Relaxed structures from a DFT study of these cases:
- the reaction C3H9Si* + H2 → C3H10Si + H* at a full inhibitor layer of (dimethylamino)trimethylsilane (bound by SiMe3(NMe2) + H* → SiC3H9* + C2H7N; 3.0 per nm²) on hydroxylated monoclinic ZrO2(-111), with 4.5 bridging OH per nm²
- the reaction C3H9OSi* + H2 → C3H10OSi + H* at a full inhibitor layer of (dimethylamino)trimethylsilane (bound by SiMe3(NMe2) + H* → SiC3H9* + C2H7N; 3.0 per nm²) on hydroxylated monoclinic ZrO2(-111), with 4.5 bridging OH per nm²
- H2 adsorbed on a full inhibitor layer of (dimethylamino)trimethylsilane (bound by SiMe3(NMe2) + H* → SiC3H9* + C2H7N; 3.0 per nm²) on hydroxylated monoclinic ZrO2(-111), with 4.5 bridging OH per nm²

They can include metastable forms and reference structures, such as a clean host or a free molecule. Learned potentials proposed many of the starting structures, and made any amorphous part.

A slab (C12H46O78Si4Zr36), relaxed in r2SCAN+rVV10 with the first 45 atoms held:
176
Lattice="11.9703 0 0 -4.9808 11.1149 0 0 0 30" pbc="T T F"
H 0.136 2.003 6.001
H 6.455 5.707 6.001
H 0.808 9.414 6
H 7.439 2.711 6.131
H 1.79 6.416 6.131
H -3.862 10.115 6.135
O -0.314 2.757 6.399
O 6.005 6.461 6.4
O 0.357 10.167 6.4
O 7.946 3.331 6.665
O 2.297 7.037 6.664
O -3.355 10.739 6.665
O 10.665 0.424 7.316
O 5.014 4.129 7.315
O -0.636 7.834 7.316
O 4.149 0.677 7.63
O 8.146 0.699 7.563
Zr 9.684 2.355 7.648
O -1.501 4.382 7.631
O 2.496 4.404 7.561
Zr 4.033 6.059 7.648
O -3.155 8.109 7.562
O 4.819 8.087 7.63
Zr -1.617 9.764 7.648
Zr 3.741 2.632 8.046
Zr -1.91 6.337 8.046
Zr 4.411 10.042 8.046
Zr 6.226 0.108 8.101
Zr 0.575 3.813 8.1
Zr 6.894 7.518 8.101
O 1.751 2.014 8.175
O 8.07 5.719 8.178
O 2.42 9.424 8.178
Zr 0.501 0.4 8.405
Zr 6.821 4.106 8.405
Zr 1.17 7.811 8.405
O 5.89 2.14 8.743
O 0.24 5.845 8.743
O 6.559 9.55 8.743
O -0.659 2.231 9.026
O 5.661 5.936 9.027
O 0.01 9.641 9.027
O 8.57 3.07 9.241
O 2.919 6.775 9.241
O -2.731 10.48 9.241
O 3.792 3.032 9.985
O -1.861 6.714 9.992
O 4.479 10.438 9.984
O 6.681 0.18 10.305
O 1.025 3.89 10.304
O 7.354 7.599 10.317
O 0.25 0.314 10.545
O 6.57 4.029 10.535
O 0.91 7.727 10.541
Zr 5.552 2.039 10.85
Zr -0.098 5.734 10.857
Zr 6.224 9.439 10.858
O 4.251 0.476 11.027
O -1.408 4.165 11.048
O 4.911 7.874 11.017
Zr -0.254 2.322 11.144
Zr 6.048 6.039 11.131
Zr 0.395 9.74 11.153
Zr 8.619 3.539 11.273
Zr 2.959 7.251 11.272
Zr -2.677 10.974 11.259
O 4.103 5.456 11.437
O -1.564 9.142 11.409
O 9.765 1.722 11.452
Zr 8.426 0.156 11.57
Zr 2.766 3.882 11.598
Zr -2.868 7.568 11.597
O 1.819 1.883 11.891
O 8.103 5.56 11.909
O 2.459 9.278 11.888
O 7.302 1.986 12.064
O 1.643 5.697 12.074
O -3.994 9.399 12.106
O 4.569 2.997 12.428
O -1.115 6.625 12.462
O 5.175 10.259 12.452
O -0.139 2.884 13.132
O 6.161 6.606 13.155
O 0.43 10.188 13.165
O -2.283 11.082 13.397
O 8.931 3.627 13.466
O 3.294 7.342 13.467
O 8.132 0.057 13.685
O 2.477 3.79 13.724
O -3.185 7.48 13.723
O 0.188 0.234 14
Zr 2.189 9.188 14.033
Zr 1.567 1.744 14.077
Zr 7.863 5.471 14.061
O 0.898 7.63 14.312
Zr -3.56 9.541 14.308
Zr 7.703 2.01 14.374
Zr 4.583 3.328 14.382
Zr 2.081 5.801 14.422
Zr -1.094 7.012 14.424
Zr 5.248 10.742 14.39
O 5.702 1.474 14.468
O 6.62 3.87 14.465
Zr -1.226 3.59 14.616
O 0.098 5.207 14.664
Zr 5.09 7.306 14.665
Zr -0.624 11.008 14.714
O 6.506 8.99 14.83
O 9.841 1.657 14.878
O 4.19 5.381 14.887
O -1.518 9.004 14.925
O 3.359 1.83 15.143
O -2.36 5.41 15.14
O 4 9.127 15.091
O 0.42 2.622 15.7
O 6.738 6.288 15.738
O 1.159 10.15 15.688
O -3.064 10.866 15.907
H 1.664 10.884 16.091
H 0.939 3.122 16.339
O 7.615 1.51 16.365
O 2.119 6.196 16.404
H -0.607 7.874 16.798
H 10.728 0.246 16.964
H 4.545 4.209 17.048
H -0.997 6.115 16.972
H 6.132 3.356 17.051
H 9.196 3.858 17.188
H 4.38 10.215 17.179
H 10.662 2.843 17.3
Si 6.365 5.862 17.297
H 4.164 7.055 17.263
H 4.56 0.759 17.413
C -0.488 6.974 17.418
C 5.553 4.181 17.477
Si -2.767 10.946 17.516
C 9.837 0.007 17.563
Si 8.642 1.46 17.637
H -0.374 10.101 17.574
C 9.672 3.034 17.728
H 5.486 8.164 17.718
H 2.149 8.976 17.687
H 8.79 6 17.819
Si 1.327 6.648 17.758
C 5.11 7.142 17.814
H -3.09 8.529 17.814
C -0.921 11.002 17.858
H 2.072 2.252 17.991
H 0.461 1.518 18.124
H 7.394 9.404 18.187
C 1.522 1.367 18.325
H -1.018 7.197 18.349
C -3.49 9.42 18.304
C 7.869 5.938 18.402
H 5.429 3.963 18.544
C 1.977 8.248 18.484
H 5.23 10.883 18.564
H 9.835 3.388 18.75
H 0.908 4.374 18.68
H 4.197 0.007 18.938
H 4.84 6.995 18.863
H 7.936 5.055 19.04
C 1.45 5.264 19.011
H 7.828 6.817 19.046
H 7.054 0.309 19.127
H 2.898 8.138 19.055
C 7.614 1.248 19.184
H 2.492 4.973 19.175
H 1.218 8.668 19.151
H 6.889 2.057 19.3
H 1.656 1.299 19.409
H -3.263 9.345 19.371
H 1.03 5.56 19.976
H 8.235 1.214 20.083
H 0.664 10.772 21.314
H 0.078 10.462 21.648

A slab (C12H44O78Si4Zr36), relaxed in r2SCAN+rVV10 with the first 45 atoms held:
174
Lattice="11.9703 0 0 -4.9808 11.1149 0 0 0 30" pbc="T T F"
H 0.136 2.003 6.001
H 6.455 5.707 6.001
H 0.808 9.414 6
H 7.439 2.711 6.131
H 1.79 6.416 6.131
H -3.862 10.115 6.135
O -0.314 2.757 6.399
O 6.005 6.461 6.4
O 0.357 10.167 6.4
O 7.946 3.331 6.665
O 2.297 7.037 6.664
O -3.355 10.739 6.665
O 10.665 0.424 7.316
O 5.014 4.129 7.315
O -0.636 7.834 7.316
O 4.149 0.677 7.63
O 8.146 0.699 7.563
Zr 9.684 2.355 7.648
O -1.501 4.382 7.631
O 2.496 4.404 7.561
Zr 4.033 6.059 7.648
O -3.155 8.109 7.562
O 4.819 8.087 7.63
Zr -1.617 9.764 7.648
Zr 3.741 2.632 8.046
Zr -1.91 6.337 8.046
Zr 4.411 10.042 8.046
Zr 6.226 0.108 8.101
Zr 0.575 3.813 8.1
Zr 6.894 7.518 8.101
O 1.751 2.014 8.175
O 8.07 5.719 8.178
O 2.42 9.424 8.178
Zr 0.501 0.4 8.405
Zr 6.821 4.106 8.405
Zr 1.17 7.811 8.405
O 5.89 2.14 8.743
O 0.24 5.845 8.743
O 6.559 9.55 8.743
O -0.659 2.231 9.026
O 5.661 5.936 9.027
O 0.01 9.641 9.027
O 8.57 3.07 9.241
O 2.919 6.775 9.241
O -2.731 10.48 9.241
O 3.793 3.032 9.985
O -1.861 6.714 9.992
O 4.478 10.437 9.985
O 6.681 0.18 10.306
O 1.025 3.89 10.304
O 7.354 7.599 10.316
O 0.25 0.314 10.544
O 6.57 4.029 10.535
O 0.91 7.727 10.541
Zr 5.552 2.039 10.85
Zr -0.098 5.734 10.857
Zr 6.224 9.439 10.858
O 4.251 0.475 11.028
O -1.407 4.165 11.049
O 4.912 7.874 11.018
Zr -0.254 2.323 11.144
Zr 6.049 6.039 11.131
Zr 0.395 9.74 11.154
Zr 8.619 3.538 11.273
Zr 2.959 7.251 11.272
Zr -2.677 10.973 11.259
O 4.104 5.456 11.437
O -1.564 9.142 11.41
O 9.764 1.722 11.451
Zr 8.426 0.156 11.571
Zr 2.766 3.882 11.597
Zr -2.868 7.568 11.598
O 1.819 1.882 11.89
O 8.104 5.56 11.909
O 2.459 9.278 11.889
O 7.302 1.985 12.063
O 1.643 5.697 12.074
O -3.994 9.399 12.106
O 4.568 2.996 12.428
O -1.114 6.626 12.461
O 5.177 10.261 12.453
O -0.141 2.881 13.131
O 6.162 6.607 13.154
O 0.43 10.188 13.166
O -2.284 11.081 13.398
O 8.931 3.625 13.467
O 3.294 7.343 13.467
O 8.131 0.057 13.686
O 2.477 3.789 13.723
O -3.185 7.478 13.722
O 0.191 0.233 14.01
Zr 2.189 9.188 14.034
Zr 1.568 1.745 14.073
Zr 7.863 5.47 14.06
O 0.9 7.628 14.313
Zr -3.559 9.539 14.312
Zr 7.703 2.01 14.377
Zr 4.583 3.327 14.383
Zr 2.082 5.8 14.421
Zr -1.093 7.01 14.424
Zr 5.249 10.74 14.391
O 5.702 1.474 14.473
O 6.618 3.87 14.462
Zr -1.226 3.588 14.618
O 0.098 5.204 14.662
Zr 5.091 7.306 14.664
Zr -0.625 11.006 14.715
O 6.506 8.987 14.83
O 9.842 1.654 14.88
O 4.19 5.381 14.886
O -1.513 9.001 14.92
O 3.357 1.827 15.143
O -2.36 5.409 15.138
O 4 9.128 15.093
O 0.426 2.622 15.698
O 6.738 6.286 15.736
O 1.157 10.148 15.692
O -3.053 10.849 15.917
H 1.662 10.878 16.098
H 0.945 3.127 16.332
O 7.617 1.529 16.37
O 2.118 6.185 16.406
H -0.605 7.871 16.794
H 10.717 0.238 16.975
H 6.112 3.359 17.048
H 4.529 4.222 17.047
H -1.004 6.112 16.963
H 9.229 3.87 17.168
H 4.355 10.226 17.193
H 10.683 2.836 17.286
Si 6.361 5.862 17.295
H 4.165 7.064 17.267
H 4.562 0.745 17.43
C -0.492 6.968 17.411
C 5.537 4.187 17.475
Si -2.765 10.933 17.527
C 9.823 0.013 17.574
Si 8.647 1.482 17.64
H -0.372 10.088 17.594
C 9.697 3.044 17.713
H 5.496 8.172 17.699
H 2.152 8.959 17.705
H 8.785 6.013 17.818
Si 1.32 6.633 17.758
C 5.116 7.153 17.809
H -3.106 8.516 17.828
C -0.919 10.99 17.876
H 2.072 2.241 17.989
H 0.461 1.507 18.12
H 7.39 9.405 18.216
C 1.521 1.357 18.326
H -1.024 7.191 18.341
C -3.492 9.412 18.321
C 7.866 5.924 18.4
H 5.413 3.968 18.541
C 1.971 8.226 18.495
H 5.212 10.888 18.577
H 9.866 3.406 18.731
H 0.888 4.356 18.668
H 4.854 7.019 18.863
H 7.944 5.024 19.013
C 1.432 5.243 19.005
H -0.787 11.114 18.956
H 7.817 6.784 19.069
H 2.888 8.109 19.072
H 7.046 0.382 19.165
C 7.626 1.309 19.196
H 2.472 4.948 19.172
H 1.211 8.646 19.161
H 6.92 2.135 19.305
H 1.651 1.295 19.411
H -3.255 9.336 19.385
H 1.008 5.537 19.969
H 8.254 1.28 20.09

A slab (C9H36O78Si3Zr36), relaxed in r2SCAN+rVV10 with the first 45 atoms held:
162
Lattice="11.9703 0 0 -4.9808 11.1149 0 0 0 30" pbc="T T F"
H 0.136 2.003 6.001
H 6.455 5.707 6.001
H 0.808 9.414 6
H 7.439 2.711 6.131
H 1.79 6.416 6.131
H -3.862 10.115 6.135
O -0.314 2.757 6.399
O 6.005 6.461 6.4
O 0.357 10.167 6.4
O 7.946 3.331 6.665
O 2.297 7.037 6.664
O -3.355 10.739 6.665
O 10.665 0.424 7.316
O 5.014 4.129 7.315
O -0.636 7.834 7.316
O 4.149 0.677 7.63
O 8.146 0.699 7.563
Zr 9.684 2.355 7.648
O -1.501 4.382 7.631
O 2.496 4.404 7.561
Zr 4.033 6.059 7.648
O -3.155 8.109 7.562
O 4.819 8.087 7.63
Zr -1.617 9.764 7.648
Zr 3.741 2.632 8.046
Zr -1.91 6.337 8.046
Zr 4.411 10.042 8.046
Zr 6.226 0.108 8.101
Zr 0.575 3.813 8.1
Zr 6.894 7.518 8.101
O 1.751 2.014 8.175
O 8.07 5.719 8.178
O 2.42 9.424 8.178
Zr 0.501 0.4 8.405
Zr 6.821 4.106 8.405
Zr 1.17 7.811 8.405
O 5.89 2.14 8.743
O 0.24 5.845 8.743
O 6.559 9.55 8.743
O -0.659 2.231 9.026
O 5.661 5.936 9.027
O 0.01 9.641 9.027
O 8.57 3.07 9.241
O 2.919 6.775 9.241
O -2.731 10.48 9.241
O 3.797 3.017 9.982
O -1.87 6.7 9.993
O 4.471 10.425 9.99
O 6.681 0.173 10.314
O 1.019 3.887 10.299
O 7.349 7.599 10.318
O 0.245 0.31 10.545
O 6.574 4.028 10.535
O 0.912 7.729 10.538
Zr 5.559 2.033 10.851
Zr -0.103 5.736 10.852
Zr 6.221 9.44 10.859
O 4.914 7.873 11.038
O 4.259 0.474 11.057
Zr -0.254 2.317 11.148
O -1.405 4.172 11.083
Zr 6.05 6.033 11.132
Zr 0.389 9.737 11.163
Zr 8.619 3.536 11.278
Zr 2.959 7.252 11.275
Zr -2.681 10.976 11.263
O 9.755 1.719 11.441
O 4.102 5.455 11.428
O -1.58 9.15 11.38
Zr 8.424 0.149 11.583
Zr 2.77 3.872 11.573
Zr -2.873 7.578 11.595
O 1.817 1.876 11.89
O 8.106 5.558 11.922
O 2.446 9.271 11.911
O 7.304 1.983 12.07
O 1.641 5.693 12.063
O -4.002 9.402 12.117
O 4.589 3.013 12.416
O -1.083 6.713 12.439
O 5.181 10.269 12.461
O -0.17 2.807 13.136
O 6.148 6.569 13.163
O 0.388 10.092 13.201
O -2.292 11.065 13.401
O 8.911 3.63 13.49
O 3.259 7.321 13.469
O 8.113 0.04 13.696
O 2.49 3.766 13.669
O -3.196 7.471 13.714
O 0.185 0.221 14.072
Zr 1.545 1.745 14.101
Zr 7.856 5.47 14.081
Zr 2.158 9.162 14.067
Zr -3.563 9.532 14.321
O 5.682 1.459 14.435
Zr 7.687 1.999 14.382
Zr 4.578 3.32 14.371
O 0.035 5.187 14.441
Zr 2.043 5.721 14.386
Zr -1.099 6.999 14.407
Zr 5.232 10.729 14.404
O 6.603 3.868 14.498
Zr -1.233 3.576 14.626
O 0.941 7.572 14.565
Zr 5.071 7.3 14.653
Zr -0.657 10.994 14.748
O 6.497 8.973 14.83
O 9.825 1.636 14.885
O 4.139 5.412 14.958
O -1.535 8.972 14.961
O 3.363 1.844 15.134
O 3.984 9.108 15.101
O -2.357 5.441 15.172
O 0.463 2.743 15.688
O 1.147 10.174 15.706
O 6.699 6.297 15.756
O -2.978 10.891 15.893
H 0.988 3.483 16.09
H 1.654 10.909 16.103
O 1.818 5.077 16.336
O 7.593 1.519 16.373
H 2.629 5.033 16.85
H 10.706 0.25 16.957
H 4.603 4.076 17.034
H 6.238 3.371 17.139
H 9.172 3.878 17.162
H 4.343 10.236 17.172
H 10.656 2.891 17.303
Si 6.304 5.883 17.312
H 4.04 7.035 17.285
H 4.575 0.82 17.43
C 5.584 4.164 17.513
Si -2.748 10.992 17.518
C 9.816 0.018 17.559
Si 8.634 1.482 17.637
H -0.356 10.167 17.643
C 9.653 3.061 17.71
H 5.343 8.159 17.716
H 8.72 6.037 17.848
C 4.992 7.129 17.824
H 1.952 2.301 17.943
H -2.942 8.567 17.859
C -0.909 11.075 17.894
H 7.455 9.346 18.044
H 0.403 1.479 18.095
C 1.47 1.387 18.299
C -3.45 9.441 18.275
C 7.796 6.016 18.429
H 5.423 3.973 18.579
H 5.211 10.885 18.556
H 9.798 3.427 18.73
H 4.739 6.988 18.879
H 4.191 0.113 18.972
H 7.763 6.925 19.029
H 7.851 5.164 19.109
H 7.044 0.366 19.166
C 7.627 1.29 19.199
H 6.923 2.116 19.326
H 1.607 1.333 19.383
H -3.336 9.407 19.362
H 8.265 1.252 20.085
